Relaxed structures from a DFT study of V on Rh's site at the coherent twin boundary on (111) in Rh (Fm-3m)

They can include metastable forms and reference structures, such as a clean host or a free molecule. Learned potentials proposed many of the starting structures, and made any amorphous part.

A guest at one site (Rh191V), relaxed in r2SCAN:
192
Lattice="8.0634 -4.6554 0 0 9.3109 0 0 0 35.1183" pbc="T T T"
Rh 4.032 -2.327 -0.001
Rh 6.72 -2.328 -0.001
Rh 2.688 0.001 0.001
Rh 5.378 -0.001 0.004
Rh 1.345 2.327 0.001
Rh 4.031 2.327 0.001
Rh 6.719 2.328 -0.001
Rh 0 4.655 -0.001
Rh 2.688 4.658 0.004
Rh 5.375 4.655 -0.001
Rh 8.061 4.654 0.004
Rh 1.344 6.983 -0.001
Rh 5.376 -3.104 2.196
Rh 1.345 -0.774 2.195
Rh 4.031 -0.774 2.195
Rh 6.718 -0.775 2.195
Rh 0.002 1.552 2.195
Rh 2.688 1.552 2.204
Rh 5.374 1.552 2.195
Rh 1.345 3.878 2.195
Rh 4.031 3.878 2.195
Rh 6.721 3.88 2.195
Rh 0 6.207 2.196
Rh 2.688 6.205 2.195
Rh 6.722 -3.877 4.395
Rh 5.372 -1.551 4.395
Rh 8.053 -1.546 4.374
Rh 1.346 0.777 4.403
Rh 4.029 0.777 4.403
Rh 6.717 0.779 4.395
Rh 2.688 3.101 4.403
Rh 5.386 3.11 4.374
Rh 1.343 5.428 4.395
Rh 4.033 5.428 4.395
Rh 2.688 7.747 4.374
Rh 0.004 7.76 4.395
Rh 4.029 -2.324 6.582
Rh 6.725 -2.327 6.582
Rh 2.688 0.024 6.62
Rh 5.378 -0.001 6.58
Rh 1.364 2.316 6.62
Rh 4.011 2.316 6.62
Rh 6.715 2.328 6.582
Rh 0.002 4.651 6.582
Rh 2.688 4.658 6.58
Rh 5.374 4.651 6.582
Rh 8.061 4.654 6.58
Rh 1.347 6.987 6.582
Rh 5.376 -3.104 8.777
Rh 1.353 -0.751 8.777
Rh 4.023 -0.751 8.777
Rh 6.72 -0.776 8.777
Rh 0.026 1.547 8.777
Rh 5.35 1.547 8.777
V 2.688 1.552 8.777
Rh 1.361 3.859 8.777
Rh 4.015 3.859 8.777
Rh 6.719 3.879 8.777
Rh 0 6.207 8.777
Rh 2.688 6.208 8.777
Rh 2.688 0.024 10.935
Rh 1.364 2.316 10.935
Rh 4.011 2.316 10.935
Rh 4.029 -2.324 10.973
Rh 6.725 -2.327 10.973
Rh 5.378 -0.001 10.975
Rh 6.715 2.328 10.973
Rh 0.002 4.651 10.973
Rh 2.688 4.658 10.975
Rh 5.374 4.651 10.973
Rh 8.061 4.654 10.975
Rh 1.347 6.987 10.973
Rh 6.722 -3.877 13.16
Rh 5.372 -1.551 13.16
Rh 8.053 -1.546 13.18
Rh 1.346 0.777 13.151
Rh 4.029 0.777 13.151
Rh 6.717 0.779 13.16
Rh 2.688 3.101 13.151
Rh 5.386 3.11 13.18
Rh 1.343 5.428 13.16
Rh 4.033 5.428 13.16
Rh 2.688 7.747 13.18
Rh 0.004 7.76 13.16
Rh 5.376 -3.104 15.359
Rh 1.345 -0.774 15.359
Rh 4.031 -0.774 15.359
Rh 6.718 -0.775 15.36
Rh 0.002 1.552 15.359
Rh 2.688 1.552 15.35
Rh 5.374 1.552 15.359
Rh 1.345 3.878 15.359
Rh 4.031 3.878 15.359
Rh 6.721 3.88 15.36
Rh 0 6.207 15.359
Rh 2.688 6.205 15.36
Rh 4.032 -2.327 17.556
Rh 6.72 -2.328 17.556
Rh 2.688 0.001 17.554
Rh 5.378 -0.001 17.551
Rh 1.345 2.327 17.554
Rh 4.031 2.327 17.554
Rh 6.719 2.328 17.556
Rh 0 4.655 17.556
Rh 2.688 4.658 17.551
Rh 5.375 4.655 17.556
Rh 8.061 4.654 17.551
Rh 1.344 6.983 17.556
Rh 6.72 -3.88 19.75
Rh 5.376 -1.552 19.75
Rh 6.719 0.776 19.75
Rh 1.344 5.431 19.75
Rh 4.032 5.431 19.75
Rh 0 7.759 19.75
Rh 2.688 -1.551 19.751
Rh 1.345 0.776 19.75
Rh 4.031 0.776 19.75
Rh 0.001 3.103 19.751
Rh 2.688 3.103 19.75
Rh 5.375 3.103 19.751
Rh 5.376 -3.104 21.947
Rh 1.344 -0.776 21.947
Rh 4.032 -0.776 21.947
Rh 6.719 -0.776 21.946
Rh 0 1.552 21.947
Rh 5.376 1.552 21.947
Rh 1.344 3.879 21.947
Rh 4.032 3.879 21.947
Rh 6.72 3.88 21.946
Rh 0 6.207 21.947
Rh 2.688 6.207 21.946
Rh 2.688 1.552 21.95
Rh 4.032 -2.328 24.135
Rh 6.72 -2.328 24.135
Rh 0 0 24.136
Rh 2.688 0 24.136
Rh 5.376 0 24.136
Rh 1.344 2.328 24.136
Rh 4.032 2.328 24.136
Rh 6.719 2.328 24.135
Rh 0 4.655 24.135
Rh 2.688 4.656 24.136
Rh 5.376 4.655 24.135
Rh 1.344 6.983 24.135
Rh 6.719 -3.88 26.336
Rh 2.688 -1.552 26.336
Rh 5.376 -1.552 26.336
Rh 1.344 0.776 26.336
Rh 4.031 0.776 26.336
Rh 6.72 0.776 26.336
Rh 0 3.104 26.336
Rh 2.688 3.103 26.336
Rh 5.376 3.104 26.336
Rh 1.344 5.432 26.336
Rh 4.032 5.432 26.336
Rh 0 7.759 26.336
Rh 4.032 -2.328 28.538
Rh 6.72 -2.328 28.538
Rh 0 0 28.537
Rh 2.688 0 28.537
Rh 5.376 0 28.537
Rh 1.344 2.328 28.537
Rh 4.032 2.328 28.537
Rh 6.719 2.328 28.538
Rh 0 4.655 28.538
Rh 2.688 4.656 28.537
Rh 5.376 4.655 28.538
Rh 1.344 6.983 28.538
Rh 5.376 -3.104 30.725
Rh 1.344 -0.776 30.726
Rh 4.032 -0.776 30.726
Rh 6.719 -0.776 30.726
Rh 0 1.552 30.726
Rh 2.688 1.552 30.723
Rh 5.376 1.552 30.726
Rh 1.344 3.879 30.726
Rh 4.032 3.879 30.726
Rh 6.72 3.88 30.726
Rh 0 6.207 30.725
Rh 2.688 6.207 30.726
Rh 6.72 -3.88 32.923
Rh 2.688 -1.551 32.922
Rh 5.376 -1.552 32.923
Rh 1.345 0.776 32.923
Rh 4.031 0.776 32.923
Rh 6.719 0.776 32.923
Rh 0.001 3.103 32.922
Rh 2.688 3.103 32.923
Rh 5.375 3.103 32.922
Rh 1.344 5.431 32.923
Rh 4.032 5.431 32.923
Rh 0 7.759 32.923

A guest at one site (Rh191V), relaxed in r2SCAN:
192
Lattice="8.0634 -4.6554 0 0 9.3109 0 0 0 35.1183" pbc="T T T"
Rh 4.032 -2.328 0.001
Rh 6.72 -2.328 -0.002
Rh 0 0 0.005
Rh 2.687 0 -0.002
Rh 5.376 0 0.001
Rh 1.343 2.327 -0.002
Rh 4.032 2.328 0.001
Rh 6.72 2.328 -0.002
Rh 0 4.655 0.001
Rh 2.688 4.655 0.001
Rh 5.376 4.655 -0.002
Rh 1.344 6.984 -0.002
Rh 5.367 -3.099 2.181
Rh 1.341 -0.774 2.202
Rh 4.028 -0.773 2.198
Rh 6.719 -0.78 2.198
Rh 0 1.548 2.202
Rh 2.696 1.557 2.181
Rh 5.38 1.554 2.198
Rh 1.344 3.875 2.198
Rh 4.035 3.882 2.198
Rh 6.722 3.881 2.202
Rh 0 6.198 2.181
Rh 2.684 6.209 2.198
Rh 6.736 -3.889 4.416
Rh 2.69 -1.553 4.394
Rh 5.376 -1.554 4.396
Rh 1.327 0.766 4.416
Rh 4.029 0.777 4.396
Rh 6.722 0.777 4.396
Rh 0 3.106 4.394
Rh 2.688 3.101 4.396
Rh 5.374 3.103 4.394
Rh 1.342 5.433 4.396
Rh 4.034 5.432 4.396
Rh 0 7.779 4.416
Rh 6.74 -2.363 6.578
Rh 4.032 -2.328 6.578
V 0 0 6.613
Rh 2.647 0.001 6.578
Rh 5.376 0 6.58
Rh 1.324 2.292 6.578
Rh 4.032 2.328 6.578
Rh 6.74 2.363 6.578
Rh 0 4.655 6.578
Rh 2.688 4.655 6.58
Rh 5.416 4.656 6.578
Rh 1.323 7.018 6.578
Rh 5.373 -3.102 8.776
Rh 1.34 -0.773 8.75
Rh 4.03 -0.776 8.772
Rh 6.721 -0.777 8.772
Rh 0 1.547 8.75
Rh 2.691 1.554 8.776
Rh 5.376 1.553 8.772
Rh 1.343 3.878 8.772
Rh 4.033 3.879 8.772
Rh 6.724 3.882 8.75
Rh 0 6.204 8.776
Rh 2.687 6.209 8.772
Rh 4.029 -2.326 10.976
Rh 6.717 -2.33 10.974
Rh 0 0 10.965
Rh 2.687 0.004 10.974
Rh 5.376 0 10.975
Rh 1.347 2.325 10.974
Rh 4.035 2.329 10.976
Rh 6.723 2.327 10.974
Rh 0 4.652 10.976
Rh 2.688 4.655 10.975
Rh 5.377 4.659 10.974
Rh 1.34 6.982 10.974
Rh 6.72 -3.88 13.16
Rh 2.686 -1.551 13.162
Rh 5.374 -1.551 13.163
Rh 1.343 0.775 13.16
Rh 4.033 0.777 13.163
Rh 6.72 0.775 13.163
Rh 0 3.102 13.162
Rh 2.689 3.104 13.163
Rh 5.377 3.105 13.162
Rh 1.344 5.43 13.163
Rh 4.031 5.432 13.163
Rh 0 7.76 13.16
Rh 5.376 -3.104 15.359
Rh 1.344 -0.776 15.359
Rh 4.032 -0.776 15.358
Rh 6.72 -0.775 15.358
Rh 0 1.551 15.359
Rh 2.688 1.552 15.359
Rh 5.375 1.552 15.358
Rh 1.344 3.88 15.358
Rh 4.031 3.879 15.358
Rh 6.72 3.88 15.359
Rh 0 6.208 15.359
Rh 2.688 6.207 15.358
Rh 4.032 -2.328 17.555
Rh 6.72 -2.328 17.555
Rh 0 0 17.555
Rh 2.688 0 17.555
Rh 5.376 0 17.555
Rh 1.344 2.328 17.555
Rh 4.032 2.328 17.555
Rh 6.72 2.328 17.555
Rh 0 4.656 17.555
Rh 2.688 4.655 17.555
Rh 5.376 4.655 17.555
Rh 1.344 6.983 17.555
Rh 6.72 -3.88 19.752
Rh 2.688 -1.552 19.751
Rh 5.376 -1.552 19.75
Rh 1.344 0.776 19.752
Rh 4.032 0.776 19.75
Rh 6.719 0.776 19.75
Rh 0 3.104 19.751
Rh 2.688 3.104 19.75
Rh 5.375 3.104 19.751
Rh 1.344 5.431 19.75
Rh 4.032 5.431 19.75
Rh 0 7.759 19.752
Rh 5.376 -3.104 21.948
Rh 1.344 -0.776 21.948
Rh 4.032 -0.776 21.948
Rh 6.72 -0.776 21.948
Rh 0 1.552 21.948
Rh 2.688 1.552 21.948
Rh 5.376 1.552 21.948
Rh 1.344 3.88 21.948
Rh 4.032 3.879 21.948
Rh 6.72 3.88 21.948
Rh 0 6.207 21.948
Rh 2.688 6.207 21.948
Rh 4.032 -2.328 24.136
Rh 6.719 -2.328 24.136
Rh 0 0 24.136
Rh 2.688 0 24.136
Rh 5.376 0 24.136
Rh 1.344 2.328 24.136
Rh 4.032 2.328 24.136
Rh 6.72 2.328 24.136
Rh 0 4.656 24.136
Rh 2.688 4.655 24.136
Rh 5.376 4.655 24.136
Rh 1.344 6.983 24.136
Rh 6.72 -3.88 26.336
Rh 2.688 -1.552 26.337
Rh 5.376 -1.552 26.337
Rh 1.344 0.776 26.336
Rh 4.032 0.776 26.337
Rh 6.719 0.776 26.337
Rh 0 3.104 26.337
Rh 2.688 3.104 26.337
Rh 5.376 3.104 26.337
Rh 1.344 5.431 26.337
Rh 4.032 5.431 26.337
Rh 0 7.759 26.336
Rh 4.031 -2.327 28.538
Rh 6.719 -2.328 28.537
Rh 0 0 28.536
Rh 2.688 0 28.537
Rh 5.376 0 28.538
Rh 1.344 2.328 28.537
Rh 4.032 2.328 28.538
Rh 6.719 2.328 28.537
Rh 0 4.655 28.538
Rh 2.688 4.655 28.538
Rh 5.375 4.655 28.537
Rh 1.344 6.983 28.537
Rh 5.376 -3.104 30.725
Rh 1.343 -0.775 30.725
Rh 4.031 -0.776 30.726
Rh 6.72 -0.776 30.726
Rh 0 1.551 30.725
Rh 2.687 1.551 30.725
Rh 5.376 1.552 30.726
Rh 1.344 3.879 30.726
Rh 4.032 3.879 30.726
Rh 6.72 3.88 30.725
Rh 0 6.208 30.725
Rh 2.688 6.208 30.726
Rh 6.72 -3.88 32.923
Rh 2.689 -1.553 32.926
Rh 5.375 -1.552 32.921
Rh 1.344 0.776 32.923
Rh 4.032 0.776 32.921
Rh 6.72 0.776 32.921
Rh 0 3.106 32.926
Rh 2.688 3.103 32.921
Rh 5.374 3.103 32.926
Rh 1.344 5.431 32.921
Rh 4.032 5.432 32.921
Rh 0 7.759 32.923

A guest at one site (Rh191V), relaxed in r2SCAN:
192
Lattice="8.0634 -4.6554 0 0 9.3109 0 0 0 35.1183" pbc="T T T"
Rh 4.028 -2.326 0.002
Rh 0.003 0.001 0.004
Rh 2.685 0.001 0.004
Rh 5.372 0.003 0.002
Rh 1.344 2.325 0.004
Rh 6.724 2.329 0.002
Rh -0.001 4.651 0.002
Rh 2.688 4.651 0.002
Rh 5.379 4.658 0.002
Rh 5.378 -3.102 2.198
Rh 1.344 -0.757 2.22
Rh 4.033 -0.777 2.197
Rh 6.719 -0.779 2.198
Rh 0.017 1.542 2.22
Rh 2.671 1.542 2.22
Rh 5.374 1.554 2.198
Rh 1.344 3.881 2.197
Rh 4.032 3.877 2.198
Rh 6.718 3.879 2.197
Rh 0.003 6.208 2.198
Rh 2.685 6.208 2.198
Rh 6.757 -3.879 4.389
Rh 5.375 -1.552 4.39
Rh 2.668 -1.519 4.389
V 1.344 0.776 4.39
Rh 3.994 0.776 4.389
Rh 6.72 0.776 4.389
Rh 0.018 3.071 4.389
Rh 2.669 3.071 4.389
Rh 5.376 3.104 4.39
Rh 1.344 5.431 4.39
Rh 4.032 5.431 4.389
Rh 0.019 7.791 4.389
Rh 0.02 0.012 6.549
Rh 2.667 0.012 6.549
Rh 1.344 2.304 6.549
Rh 4.032 -2.324 6.572
Rh 6.718 -2.327 6.573
Rh 5.373 -0.002 6.572
Rh 4.034 2.329 6.573
Rh 6.72 2.331 6.572
Rh 0.003 4.654 6.572
Rh 2.685 4.654 6.572
Rh 5.379 4.654 6.572
Rh 1.344 6.981 6.573
Rh 5.378 -3.105 8.773
Rh 1.344 -0.775 8.77
Rh 4.038 -0.78 8.792
Rh 6.722 -0.777 8.773
Rh 0.001 1.551 8.77
Rh 2.687 1.551 8.77
Rh 5.374 1.55 8.773
Rh 1.344 3.887 8.792
Rh 4.029 3.879 8.773
Rh 6.713 3.876 8.792
Rh -0.001 6.21 8.773
Rh 2.688 6.21 8.773
Rh 4.033 -2.328 10.978
Rh 6.72 -2.328 10.976
Rh 0 0 10.972
Rh 2.688 0 10.972
Rh 5.377 -0.001 10.978
Rh 1.344 2.328 10.972
Rh 4.031 2.327 10.976
Rh 6.718 2.327 10.978
Rh 0 4.657 10.978
Rh 2.688 4.657 10.978
Rh 5.374 4.655 10.978
Rh 1.344 6.984 10.976
Rh 6.72 -3.879 13.164
Rh 2.687 -1.551 13.164
Rh 5.375 -1.551 13.165
Rh 1.344 0.776 13.161
Rh 4.031 0.776 13.164
Rh 6.72 0.776 13.16
Rh 0 3.103 13.164
Rh 2.688 3.103 13.164
Rh 5.376 3.104 13.165
Rh 1.344 5.431 13.165
Rh 4.032 5.431 13.16
Rh 0.001 7.76 13.164
Rh 5.376 -3.104 15.361
Rh 1.344 -0.776 15.361
Rh 4.032 -0.776 15.361
Rh 6.72 -0.776 15.361
Rh 0 1.552 15.361
Rh 2.688 1.552 15.361
Rh 5.375 1.552 15.361
Rh 1.344 3.88 15.361
Rh 4.031 3.879 15.361
Rh 6.719 3.879 15.361
Rh 0 6.208 15.361
Rh 2.688 6.208 15.361
Rh 4.032 -2.328 17.556
Rh 6.72 -2.328 17.557
Rh 0 0 17.556
Rh 2.688 0 17.556
Rh 5.376 0 17.556
Rh 1.344 2.328 17.556
Rh 4.031 2.328 17.557
Rh 6.719 2.328 17.556
Rh 0 4.656 17.556
Rh 2.688 4.656 17.556
Rh 5.375 4.655 17.556
Rh 1.344 6.984 17.557
Rh 6.719 -3.879 19.752
Rh 2.688 -1.552 19.752
Rh 5.376 -1.552 19.752
Rh 1.344 0.776 19.753
Rh 4.032 0.776 19.752
Rh 6.72 0.776 19.752
Rh 0 3.104 19.752
Rh 2.688 3.104 19.752
Rh 5.376 3.104 19.752
Rh 1.344 5.431 19.752
Rh 4.032 5.431 19.752
Rh 0 7.759 19.752
Rh 5.376 -3.104 21.949
Rh 1.344 -0.776 21.949
Rh 4.032 -0.776 21.949
Rh 6.72 -0.776 21.949
Rh 0 1.552 21.949
Rh 2.688 1.552 21.949
Rh 5.376 1.552 21.949
Rh 1.344 3.88 21.949
Rh 4.032 3.879 21.949
Rh 6.719 3.879 21.949
Rh 0 6.207 21.949
Rh 2.688 6.207 21.949
Rh 4.032 -2.328 24.137
Rh 6.719 -2.328 24.136
Rh 0 0 24.136
Rh 2.688 0 24.136
Rh 5.376 0 24.137
Rh 1.344 2.328 24.136
Rh 4.032 2.328 24.136
Rh 6.719 2.328 24.137
Rh 0 4.656 24.137
Rh 2.688 4.656 24.137
Rh 5.375 4.655 24.137
Rh 1.344 6.983 24.136
Rh 6.72 -3.879 26.337
Rh 2.688 -1.552 26.337
Rh 5.376 -1.552 26.338
Rh 1.344 0.776 26.335
Rh 4.032 0.776 26.337
Rh 6.72 0.776 26.337
Rh 0 3.103 26.337
Rh 2.688 3.103 26.337
Rh 5.376 3.104 26.338
Rh 1.344 5.431 26.338
Rh 4.032 5.431 26.337
Rh 0 7.759 26.337
Rh 4.032 -2.327 28.538
Rh 6.72 -2.328 28.538
Rh 0.001 0 28.537
Rh 2.687 0 28.537
Rh 5.375 0 28.538
Rh 1.344 2.327 28.537
Rh 4.031 2.327 28.538
Rh 6.719 2.328 28.538
Rh 0 4.655 28.538
Rh 2.688 4.655 28.538
Rh 5.376 4.655 28.538
Rh 1.344 6.984 28.538
Rh 5.376 -3.103 30.724
Rh 1.344 -0.775 30.726
Rh 4.033 -0.777 30.729
Rh 6.719 -0.776 30.724
Rh 0 1.552 30.726
Rh 2.687 1.552 30.726
Rh 5.376 1.552 30.724
Rh 1.344 3.881 30.729
Rh 4.032 3.879 30.724
Rh 6.718 3.879 30.729
Rh 0 6.207 30.724
Rh 2.688 6.207 30.724
Rh 6.72 -3.879 32.92
Rh 2.687 -1.551 32.92
Rh 5.375 -1.551 32.922
Rh 1.344 0.776 32.928
Rh 4.031 0.776 32.92
Rh 6.72 0.776 32.923
Rh 0 3.103 32.92
Rh 2.688 3.103 32.92
Rh 5.377 3.104 32.922
Rh 1.344 5.43 32.922
Rh 4.032 5.431 32.923
Rh 0 7.76 32.92
Rh 6.711 -2.323 35.102
Rh 4.04 2.332 35.102
Rh 1.344 6.974 35.102

A guest at one site (Rh191V), relaxed in r2SCAN:
192
Lattice="8.0634 -4.6554 0 0 9.3109 0 0 0 35.1183" pbc="T T T"
Rh 4.029 -2.327 0.002
Rh 6.722 -2.326 0.002
Rh 2.688 0.019 0.025
Rh 5.377 -0.001 0.001
Rh 1.361 2.318 0.025
Rh 4.015 2.318 0.025
Rh 6.717 2.329 0.002
Rh 0 4.653 0.002
Rh 2.688 4.657 0.001
Rh 5.376 4.653 0.002
Rh 8.062 4.655 0.001
Rh 1.347 6.984 0.002
Rh 5.376 -3.104 2.193
Rh 6.719 -0.776 2.193
Rh 1.363 -0.743 2.193
Rh 4.013 -0.743 2.193
Rh 0.038 1.552 2.193
V 2.688 1.552 2.189
Rh 5.337 1.552 2.193
Rh 1.363 3.847 2.193
Rh 4.013 3.847 2.193
Rh 6.72 3.88 2.193
Rh 0 6.207 2.193
Rh 2.688 6.207 2.193
Rh 6.722 -3.881 4.385
Rh 8.062 -1.551 4.385
Rh 5.375 -1.549 4.385
Rh 1.36 0.785 4.362
Rh 4.015 0.785 4.362
Rh 6.717 0.775 4.385
Rh 2.688 3.084 4.362
Rh 5.377 3.105 4.385
Rh 1.346 5.43 4.385
Rh 4.029 5.43 4.385
Rh 0 7.762 4.385
Rh 2.688 7.757 4.385
Rh 4.032 -2.323 6.572
Rh 6.723 -2.33 6.572
Rh 2.688 0.004 6.57
Rh 5.384 -0.005 6.589
Rh 1.347 2.326 6.57
Rh 4.029 2.326 6.57
Rh 6.716 2.325 6.572
Rh 0.004 4.654 6.572
Rh 2.688 4.665 6.589
Rh 5.371 4.654 6.572
Rh 8.055 4.651 6.589
Rh 1.343 6.988 6.572
Rh 5.376 -3.104 8.774
Rh 1.345 -0.776 8.777
Rh 4.031 -0.776 8.777
Rh 6.717 -0.774 8.776
Rh 0 1.553 8.777
Rh 2.688 1.552 8.771
Rh 5.375 1.553 8.777
Rh 1.343 3.879 8.777
Rh 4.032 3.879 8.777
Rh 6.722 3.881 8.776
Rh 0 6.207 8.774
Rh 2.688 6.204 8.776
Rh 6.72 -2.327 10.975
Rh 0 0 10.977
Rh 2.688 0.001 10.976
Rh 5.375 0 10.977
Rh 8.062 -0.001 10.975
Rh 1.344 2.327 10.976
Rh 4.031 2.327 10.976
Rh 6.719 2.329 10.975
Rh 2.688 4.655 10.977
Rh 5.377 4.655 10.975
Rh 1.345 6.983 10.975
Rh 4.031 6.983 10.975
Rh 6.72 -3.88 13.164
Rh 2.688 -1.552 13.163
Rh 5.376 -1.552 13.164
Rh 1.344 0.776 13.164
Rh 4.032 0.776 13.164
Rh 6.72 0.776 13.164
Rh 0 3.104 13.163
Rh 2.688 3.104 13.164
Rh 5.376 3.104 13.163
Rh 1.344 5.431 13.164
Rh 4.032 5.431 13.164
Rh 0 7.759 13.164
Rh 5.376 -3.104 15.361
Rh 1.344 -0.776 15.361
Rh 4.032 -0.776 15.361
Rh 6.72 -0.776 15.361
Rh 0 1.552 15.361
Rh 2.688 1.552 15.361
Rh 5.376 1.552 15.361
Rh 1.344 3.879 15.361
Rh 4.032 3.879 15.361
Rh 6.719 3.879 15.361
Rh 0 6.207 15.361
Rh 2.688 6.207 15.361
Rh 4.032 -2.328 17.557
Rh 6.72 -2.328 17.557
Rh 0 0 17.557
Rh 2.688 0 17.557
Rh 5.376 0 17.557
Rh 1.344 2.328 17.557
Rh 4.032 2.328 17.557
Rh 6.719 2.328 17.557
Rh 0 4.655 17.557
Rh 2.688 4.656 17.557
Rh 5.376 4.655 17.557
Rh 1.344 6.983 17.557
Rh 6.72 -3.88 19.752
Rh 2.688 -1.552 19.752
Rh 5.376 -1.552 19.752
Rh 1.344 0.776 19.752
Rh 4.032 0.776 19.752
Rh 6.719 0.776 19.752
Rh 0 3.104 19.752
Rh 2.688 3.104 19.752
Rh 5.376 3.104 19.752
Rh 1.344 5.431 19.752
Rh 4.032 5.431 19.752
Rh 0 7.759 19.752
Rh 5.376 -3.104 21.949
Rh 1.344 -0.776 21.949
Rh 4.032 -0.776 21.949
Rh 6.719 -0.776 21.949
Rh 0 1.552 21.949
Rh 2.688 1.552 21.949
Rh 5.376 1.552 21.949
Rh 1.344 3.879 21.949
Rh 4.032 3.879 21.949
Rh 6.72 3.88 21.949
Rh 0 6.207 21.949
Rh 2.688 6.207 21.949
Rh 4.032 -2.328 24.137
Rh 6.72 -2.328 24.137
Rh 0 0 24.137
Rh 2.688 0 24.136
Rh 5.376 0 24.137
Rh 1.344 2.328 24.136
Rh 4.032 2.328 24.136
Rh 6.719 2.328 24.137
Rh 0 4.655 24.137
Rh 2.688 4.656 24.137
Rh 5.376 4.655 24.137
Rh 1.344 6.983 24.137
Rh 6.72 -3.88 26.338
Rh 2.688 -1.551 26.337
Rh 5.376 -1.552 26.338
Rh 1.345 0.776 26.337
Rh 4.031 0.776 26.337
Rh 6.719 0.776 26.338
Rh 0.001 3.103 26.337
Rh 2.688 3.103 26.337
Rh 5.375 3.103 26.337
Rh 1.344 5.431 26.338
Rh 4.032 5.431 26.338
Rh 0 7.759 26.338
Rh 4.032 -2.328 28.537
Rh 6.72 -2.328 28.537
Rh 2.688 0.001 28.539
Rh 5.378 -0.001 28.541
Rh 1.345 2.327 28.539
Rh 4.031 2.327 28.539
Rh 6.719 2.328 28.537
Rh 0 4.655 28.537
Rh 2.688 4.658 28.541
Rh 5.376 4.655 28.537
Rh 8.061 4.654 28.541
Rh 1.344 6.983 28.537
Rh 5.376 -3.104 30.726
Rh 1.344 -0.775 30.724
Rh 4.031 -0.775 30.724
Rh 6.719 -0.776 30.726
Rh 0.001 1.552 30.724
Rh 2.688 1.552 30.732
Rh 5.375 1.552 30.724
Rh 1.344 3.879 30.724
Rh 4.031 3.879 30.724
Rh 6.72 3.88 30.726
Rh 0 6.207 30.726
Rh 2.688 6.207 30.726
Rh 6.723 -3.877 32.925
Rh 5.371 -1.55 32.925
Rh 8.055 -1.547 32.907
Rh 1.346 0.777 32.928
Rh 4.029 0.777 32.928
Rh 6.716 0.779 32.925
Rh 2.688 3.101 32.928
Rh 5.384 3.109 32.907
Rh 1.343 5.427 32.925
Rh 4.032 5.427 32.925
Rh 2.688 7.749 32.907
Rh 0.004 7.761 32.925
